Relaxed structures: P6/mmm YSi2(10-11) on P4/mbm Hf3Si2(100)

5 cells of YSi2(10-11) on 4 of Hf3Si2(100), with [01-1-1] along [01-1]; the film is strained by −1.7% and −4.1% in the plane and +4.2% along its normal. The learned potential PET-MAD placed the film on the substrate, for up to three pairs of terminations. DFT then relaxed up to 6 Å on each side of the interface, with the rest of the substrate held and the rest of the film rigid, and the same atoms of each slab alone.

The interface (48 Hf, 82 Si and 25 Y atoms), relaxed in r2SCAN+rVV10:
155
Lattice="3.6444 6.9865 0 -10.9331 6.9865 0 0 0 40.32" pbc="T T F"
Hf -1.825 1.184 7.003
Hf -9.114 8.17 7.003
Hf -5.47 8.17 7.003
Hf -1.825 8.17 7.003
Si -7.291 6.174 7.242
Si -3.647 6.174 7.242
Si -0.002 6.174 7.242
Si -7.291 13.161 7.242
Hf -3.647 3.489 8.008
Hf -0.003 3.489 8.008
Hf -7.292 10.475 8.008
Hf -3.648 10.475 8.008
Si -0.002 0.877 8.959
Si -7.291 7.864 8.959
Si -3.646 7.864 8.959
Si -0.002 7.864 8.959
Hf -5.468 5.804 9.312
Hf -1.823 5.804 9.312
Hf 1.821 5.804 9.312
Hf -5.468 12.79 9.312
Hf -1.823 2.3 10.325
Hf -9.112 9.287 10.325
Hf -5.468 9.287 10.325
Hf -1.823 9.287 10.325
Si -3.645 4.351 10.685
Si -0.001 4.351 10.685
Si -7.29 11.338 10.685
Si -3.645 11.338 10.685
Hf -7.293 6.985 11.566
Hf -3.648 6.985 11.566
Hf -0.004 6.985 11.566
Hf 3.641 6.985 11.566
Si -3.644 2.629 12.408
Si 0 2.629 12.408
Si -7.289 9.615 12.408
Si -3.644 9.615 12.408
Hf -5.467 4.704 12.754
Hf -1.822 4.704 12.754
Hf 1.822 4.704 12.754
Hf -5.467 11.69 12.754
Hf -1.822 1.21 13.826
Hf -9.111 8.197 13.826
Hf -5.467 8.197 13.826
Hf -1.822 8.197 13.826
Si -7.289 6.122 14.173
Si -3.644 6.122 14.173
Si 0 6.122 14.173
Si -7.289 13.109 14.173
Hf -3.658 3.498 15.012
Hf 0.013 3.482 15.031
Hf -7.274 10.477 15.05
Hf -3.635 10.479 15.038
Si -0.005 0.837 15.93
Si -7.299 7.85 15.9
Si -3.637 7.833 15.901
Si 0.006 7.847 15.886
Hf -5.486 5.793 16.228
Hf -1.788 5.78 16.235
Hf -5.483 12.739 16.245
Hf 1.835 5.778 16.256
Hf -1.815 9.328 17.25
Hf -1.814 2.287 17.296
Hf -5.436 9.241 17.316
Hf -9.133 9.28 17.304
Si 0.035 4.34 17.649
Si -3.657 4.396 17.592
Si -7.276 11.343 17.702
Si -3.626 11.342 17.697
Hf -7.51 6.939 18.48
Hf -3.424 7.009 18.595
Hf 0.035 6.961 18.556
Hf 3.573 6.919 18.712
Si -3.721 2.668 19.275
Si -7.186 9.523 19.269
Si -3.485 9.575 19.413
Si -0.223 2.56 19.482
Hf -1.846 4.64 19.519
Hf 1.808 4.474 19.727
Hf -5.346 4.942 19.683
Hf -5.38 11.518 19.845
Si -5.546 7.716 19.888
Si -9.184 8.408 20.04
Si -1.582 7.297 20.671
Si 1.409 6.914 20.831
Si -3.074 10.825 21.584
Si -2.979 5.521 21.696
Si -6.544 9.806 21.663
Y -7.519 6.947 22.027
Y -3.926 2.663 22.13
Y -4.05 8.277 22.216
Si -8.852 9.683 22.224
Si -1.071 1.423 22.302
Y -0.324 4.408 22.307
Y -7.593 12.584 22.361
Si -5.134 5.389 22.578
Si -5.08 11.312 22.77
Si -1.471 7.108 23.07
Si -1.933 2.582 24.242
Si 1.875 4.071 24.321
Si -5.502 6.892 24.413
Y -10.197 8.305 24.728
Y -2.955 5.333 24.812
Y -6.535 9.606 24.813
Y -2.906 11.03 24.804
Y 0.82 6.811 24.88
Si -7.808 6.667 25.026
Si -3.582 8.188 25.078
Si -0.53 9.384 25.082
Si -0.283 3.947 25.2
Si -7.26 12.427 25.172
Si -4.42 3.962 26.924
Si -0.775 5.359 26.924
Si 2.869 6.757 26.924
Si -8.064 8.154 26.924
Si -4.42 9.551 26.924
Y -1.818 2.563 27.428
Y 1.826 3.961 27.428
Y -5.462 6.755 27.428
Y -1.818 8.152 27.428
Y -5.462 12.344 27.428
Si -2.863 5.355 27.931
Si 0.781 6.753 27.931
Si -10.152 8.15 27.931
Si -6.507 9.547 27.931
Si -2.863 10.945 27.931
Si 0.231 2.681 29.636
Si -7.058 5.475 29.636
Si -3.413 6.873 29.636
Si 0.231 8.27 29.636
Si -7.058 11.064 29.636
Y -4.467 4.103 30.146
Y -0.822 5.5 30.146
Y 2.822 6.897 30.146
Y -8.111 8.295 30.146
Y -4.467 9.692 30.146
Si -1.888 2.772 30.556
Si 1.757 4.169 30.556
Si -5.532 6.964 30.556
Si -1.888 8.361 30.556
Si -5.532 12.553 30.556
Si -2.337 3.999 32.541
Si 1.308 5.396 32.541
Si -9.626 6.793 32.541
Si -5.981 8.191 32.541
Si -2.337 9.588 32.541
Y 0.261 2.628 32.614
Y -7.028 5.423 32.614
Y -3.383 6.82 32.614
Y 0.261 8.217 32.614
Y -7.028 11.012 32.614
Si -4.485 4.17 33.42
Si -0.84 5.567 33.42
Si 2.804 6.965 33.42
Si -8.129 8.362 33.42
Si -4.485 9.759 33.42

The strained slab of P6/mmm YSi2(10-11) alone (50 Si and 25 Y atoms), relaxed in r2SCAN+rVV10:
75
Lattice="3.6444 6.9865 0 -10.9331 6.9865 0 0 0 25.6" pbc="T T F"
Si -2.806 5.081 6.791
Si 0.839 6.479 6.791
Si -10.095 7.876 6.791
Si -6.45 9.273 6.791
Si -2.806 10.67 6.791
Y -0.238 3.822 7.591
Y -7.527 6.617 7.591
Y -3.883 8.014 7.591
Y -0.239 9.411 7.591
Y -7.527 12.206 7.591
Si -1.313 1.059 7.66
Si -4.957 5.251 7.659
Si -1.313 6.649 7.66
Si -8.602 9.443 7.659
Si -4.957 10.84 7.659
Si -1.74 2.306 9.64
Si 1.904 3.704 9.639
Si -5.385 6.498 9.64
Si -1.74 7.896 9.64
Si -5.385 12.087 9.639
Y -2.806 5.17 10.086
Y 0.839 6.567 10.086
Y -10.095 7.965 10.086
Y -6.45 9.362 10.086
Y -2.806 10.759 10.086
Si -0.218 3.792 10.552
Si -7.507 6.587 10.552
Si -3.863 7.984 10.552
Si -0.218 9.381 10.552
Si -7.507 12.176 10.552
Si -4.35 3.874 12.299
Si -0.705 5.271 12.299
Si 2.939 6.668 12.299
Si -7.994 8.065 12.299
Si -4.35 9.463 12.299
Y -1.748 2.475 12.803
Y 1.896 3.872 12.803
Y -5.393 6.666 12.803
Y -1.748 8.064 12.803
Y -5.393 12.256 12.803
Si -2.793 5.267 13.306
Si 0.851 6.664 13.306
Si -10.082 8.061 13.306
Si -6.437 9.459 13.306
Si -2.793 10.856 13.306
Si 0.301 2.592 15.01
Si -6.988 5.387 15.01
Si -3.343 6.784 15.01
Si 0.301 8.181 15.01
Si -6.988 10.976 15.01
Y -4.397 4.014 15.52
Y -0.753 5.411 15.52
Y 2.892 6.809 15.52
Y -8.041 8.206 15.52
Y -4.397 9.603 15.52
Si -1.818 2.683 15.93
Si 1.827 4.08 15.93
Si -5.462 6.875 15.93
Si -1.818 8.272 15.93
Si -5.462 12.464 15.93
Si -2.267 3.91 17.916
Si 1.377 5.307 17.916
Si -9.556 6.705 17.916
Si -5.912 8.102 17.916
Si -2.267 9.499 17.916
Y 0.331 2.539 17.989
Y -6.958 5.334 17.989
Y -3.314 6.731 17.989
Y 0.331 8.129 17.989
Y -6.958 10.923 17.989
Si -4.415 4.081 18.794
Si -0.771 5.479 18.794
Si 2.874 6.876 18.794
Si -8.059 8.273 18.794
Si -4.415 9.671 18.794

The interface (48 Hf, 82 Si and 25 Y atoms), relaxed in r2SCAN+rVV10:
155
Lattice="3.6444 6.9865 0 -10.9331 6.9865 0 0 0 40.32" pbc="T T F"
Si -3.643 2.727 6.806
Si 0.001 2.727 6.806
Si -7.288 9.714 6.806
Si -3.643 9.714 6.806
Hf -5.468 4.596 7.212
Hf -1.823 4.596 7.212
Hf 1.821 4.596 7.212
Hf -5.468 11.582 7.212
Hf -1.823 1.242 8.124
Hf -9.112 8.229 8.124
Hf -5.468 8.229 8.124
Hf -1.823 8.229 8.124
Si -7.289 6.122 8.457
Si -3.645 6.122 8.457
Si 0 6.122 8.457
Si -7.289 13.109 8.457
Hf -3.646 3.494 9.409
Hf -0.002 3.494 9.409
Hf -7.291 10.48 9.409
Hf -3.646 10.48 9.409
Si 0 0.865 10.2
Si -7.289 7.851 10.2
Si -3.644 7.851 10.2
Si 0 7.851 10.2
Hf -5.467 5.783 10.567
Hf -1.823 5.783 10.567
Hf 1.822 5.783 10.567
Hf -5.467 12.77 10.567
Hf -1.822 2.263 11.646
Hf -9.111 9.25 11.646
Hf -5.467 9.25 11.646
Hf -1.822 9.25 11.646
Si -3.644 4.358 11.982
Si 0 4.358 11.982
Si -7.289 11.344 11.982
Si -3.644 11.344 11.982
Hf 0 0 12.846
Hf -7.289 6.987 12.846
Hf -3.644 6.987 12.846
Hf 0 6.987 12.846
Si -3.644 2.629 13.71
Si 0 2.629 13.71
Si -7.289 9.615 13.71
Si -3.644 9.615 13.71
Hf -5.467 4.704 14.056
Hf -1.822 4.704 14.056
Hf 1.822 4.704 14.056
Hf -5.467 11.69 14.056
Hf -5.468 8.201 15.138
Hf -1.83 8.192 15.142
Hf -1.831 1.206 15.16
Hf -9.109 8.212 15.159
Si -7.283 6.132 15.472
Si -3.651 6.115 15.461
Si 0.005 6.109 15.476
Si -7.288 13.114 15.486
Hf -3.676 3.46 16.341
Hf -0.021 3.48 16.349
Hf -3.655 10.478 16.323
Hf -7.253 10.493 16.355
Si -3.668 7.849 17.223
Si -0.033 7.817 17.249
Si -0.009 0.879 17.252
Si -7.246 7.885 17.252
Hf -1.867 5.742 17.498
Hf -9.088 5.819 17.512
Hf -5.456 5.771 17.513
Hf 1.815 5.753 17.539
Hf -9.101 9.342 18.583
Hf -1.86 9.281 18.624
Hf -1.888 2.23 18.674
Hf -5.428 9.324 18.721
Si -3.614 11.321 18.87
Si -3.638 4.263 18.978
Si -0.073 4.287 18.961
Si -7.312 11.383 18.982
Hf -3.511 6.83 19.762
Hf -0.124 6.773 19.831
Hf -10.695 7.033 19.874
Hf -7.202 7.065 19.86
Si -5.4 11.873 20.261
Si -5.495 4.901 20.418
Si 1.737 8.118 21.159
Si -9.189 8.864 21.25
Y -0.821 3.741 21.857
Si -1.913 6.638 21.861
Y -0.848 9.366 22.003
Y -8.168 11.741 22.013
Si -7.109 8.975 22.271
Si -3.697 5.166 22.37
Y -4.547 7.909 22.405
Si 0.04 0.746 22.528
Si 0.357 6.574 22.494
Y -8.25 6.222 22.596
Si -3.45 10.63 22.629
Si -2.961 3.676 24.128
Si 0.6 4.904 24.19
Si -6.741 13.26 24.342
Si -6.675 7.795 24.388
Si -2.921 9.237 24.389
Y 1.69 7.737 24.817
Y -9.299 9.072 24.84
Y -5.552 4.989 24.899
Y -1.905 6.386 24.855
Y -5.611 10.505 24.919
Si -0.941 3.538 25.302
Si -4.526 7.787 25.346
Si -0.792 9.208 25.282
Si -8.29 11.865 25.289
Si -8.267 6.361 25.415
Si -0.39 2.084 27.058
Si -4.035 6.276 27.058
Si -0.391 7.673 27.058
Si -7.679 10.468 27.058
Si -4.035 11.865 27.058
Y -2.992 3.483 27.562
Y 0.652 4.88 27.562
Y -6.637 7.675 27.562
Y -2.992 9.072 27.562
Y -6.636 13.264 27.562
Si -5.592 4.883 28.065
Si -1.947 6.28 28.065
Si 1.697 7.677 28.065
Si -9.236 9.074 28.065
Si -5.592 10.472 28.065
Si -5.041 3.365 29.77
Si -1.397 4.763 29.77
Si 2.248 6.16 29.77
Si -8.686 7.557 29.77
Si -5.041 8.954 29.77
Y -0.343 1.943 30.28
Y -3.988 6.135 30.28
Y -0.343 7.532 30.28
Y -7.632 10.327 30.28
Y -3.988 11.724 30.28
Si -2.923 3.274 30.69
Si 0.722 4.672 30.69
Si -6.567 7.466 30.69
Si -2.923 8.863 30.69
Si -6.567 13.055 30.69
Si -2.473 2.047 32.675
Y -5.071 3.418 32.749
Si 1.171 3.445 32.675
Y -1.427 4.815 32.749
Si -6.117 6.239 32.675
Y 2.218 6.213 32.749
Y -8.715 7.61 32.749
Si -2.473 7.636 32.675
Y -5.071 9.007 32.749
Si -6.117 11.828 32.675
Si -0.325 1.876 33.554
Si -3.97 6.068 33.554
Si -0.325 7.465 33.554
Si -7.614 10.26 33.554
Si -3.97 11.657 33.554

The interface (48 Hf, 82 Si and 25 Y atoms), relaxed in r2SCAN+rVV10:
155
Lattice="3.6444 6.9865 0 -10.9331 6.9865 0 0 0 40.32" pbc="T T F"
Hf -0.001 0.05 6.874
Hf -7.29 7.037 6.874
Hf -3.645 7.037 6.874
Hf -0.001 7.037 6.874
Si -3.645 2.673 7.622
Si -0.001 2.673 7.622
Si -7.29 9.66 7.622
Si -3.645 9.66 7.622
Hf -5.468 4.725 8.009
Hf -1.824 4.725 8.009
Hf 1.821 4.725 8.009
Hf -5.468 11.711 8.009
Hf -1.822 1.208 9.05
Hf -9.111 8.195 9.05
Hf -5.467 8.195 9.05
Hf -1.822 8.195 9.05
Si -7.288 6.121 9.398
Si -3.644 6.121 9.398
Si 0 6.121 9.398
Si -7.288 13.108 9.398
Hf -3.646 3.501 10.26
Hf -0.001 3.501 10.26
Hf -7.29 10.488 10.26
Hf -3.646 10.488 10.26
Si 0 0.863 11.13
Si -7.288 7.85 11.13
Si -3.644 7.85 11.13
Si 0 7.85 11.13
Hf -5.467 5.775 11.476
Hf -1.823 5.775 11.476
Hf 1.822 5.775 11.476
Hf -5.467 12.761 11.476
Hf -1.822 2.283 12.534
Hf -9.111 9.269 12.534
Hf -5.467 9.269 12.534
Hf -1.822 9.269 12.534
Si -3.644 4.358 12.88
Si 0 4.358 12.88
Si -7.289 11.344 12.88
Si -3.644 11.344 12.88
Hf 0 0 13.745
Hf -7.289 6.987 13.745
Hf -3.644 6.987 13.745
Hf 0 6.987 13.745
Si -3.644 2.629 14.609
Si 0 2.629 14.609
Si -7.289 9.615 14.609
Si -3.644 9.615 14.609
Hf -5.471 4.708 14.967
Hf -1.834 4.695 14.954
Hf 1.815 4.695 14.976
Hf -5.46 11.683 14.971
Hf -1.849 1.188 16.019
Hf -9.11 8.202 16.015
Hf -5.469 8.208 16.03
Hf -1.82 8.204 16.024
Si -7.293 6.136 16.394
Si -3.631 6.127 16.364
Si -0.037 6.113 16.359
Si -7.273 13.095 16.367
Hf -3.653 3.474 17.221
Hf -0.041 3.479 17.234
Hf -7.258 10.498 17.278
Hf -3.625 10.524 17.266
Si -0.011 0.887 17.979
Si -7.28 7.936 18.036
Si -3.64 7.943 18.012
Si -0.054 7.828 18.102
Hf 1.786 5.736 18.334
Hf -1.836 5.771 18.518
Hf -5.408 5.858 18.451
Hf -5.485 12.793 18.544
Hf -1.879 2.216 19.428
Hf -9.175 9.217 19.5
Hf -5.435 9.26 19.607
Hf -1.806 9.295 19.594
Si -3.706 4.265 19.736
Si 0.022 4.286 19.786
Si -3.553 11.371 19.851
Si -7.336 11.251 19.986
Si 3.171 6.91 20.225
Si -7.105 7.013 20.301
Si -3.511 7.259 20.269
Si -1.914 4.422 21.223
Si -9.279 7.055 21.23
Si -3.509 2.639 21.702
Y -0.232 6.738 21.742
Si 1.036 4.008 21.881
Y -4.908 5.424 22.012
Si 2.846 5.461 22.338
Si -4.791 8.402 22.271
Si -2.311 9.194 22.291
Y -7.667 9.329 22.32
Y -0.653 1.677 22.394
Y -4.795 11.442 22.376
Si -2.068 4.92 23.615
Si -9.241 7.18 23.581
Si -5.87 3.815 24.167
Si 1.567 6.623 24.208
Si -5.82 9.341 24.402
Y -3.267 2.386 24.845
Y -3.205 7.999 24.84
Y 0.436 3.885 24.932
Y -6.827 6.598 25.025
Si -4.095 5.199 25.096
Si -0.686 6.525 25.099
Y -6.92 12.115 25.07
Si -0.326 1.027 25.174
Si -8.1 9.193 25.218
Si -4.235 10.745 25.333
Si -1.137 2.384 27.037
Si -4.781 6.576 27.037
Si -1.137 7.974 27.037
Si -8.426 10.768 27.037
Si -4.781 12.166 27.037
Y -5.824 3.78 27.54
Y -2.18 5.177 27.54
Y 1.465 6.575 27.54
Y -9.469 7.972 27.54
Y -5.824 9.369 27.54
Si -3.225 2.38 28.044
Si 0.42 3.778 28.044
Si -6.869 6.572 28.044
Si -3.225 7.97 28.044
Si -6.869 12.161 28.044
Si -3.775 3.898 29.748
Si -0.131 5.295 29.748
Si -7.419 8.089 29.748
Si -3.775 9.487 29.748
Si -7.419 13.679 29.748
Y -1.184 2.525 30.258
Y -4.829 6.717 30.258
Y -1.184 8.114 30.258
Y -8.473 10.909 30.258
Y -4.829 12.306 30.258
Si -5.894 3.989 30.668
Si -2.249 5.386 30.668
Si 1.395 6.783 30.668
Si -9.538 8.181 30.668
Si -5.894 9.578 30.668
Si 0.946 2.421 32.654
Y -3.745 3.845 32.727
Si -6.343 5.216 32.654
Y -0.101 5.242 32.727
Si -2.699 6.613 32.654
Y -7.389 8.037 32.727
Si 0.946 8.01 32.654
Y -3.745 9.434 32.727
Si -6.343 10.805 32.654
Y -7.39 13.626 32.727
Si -1.202 2.592 33.532
Si -4.846 6.784 33.532
Si -1.202 8.182 33.532
Si -8.491 10.976 33.532
Si -4.846 12.373 33.532
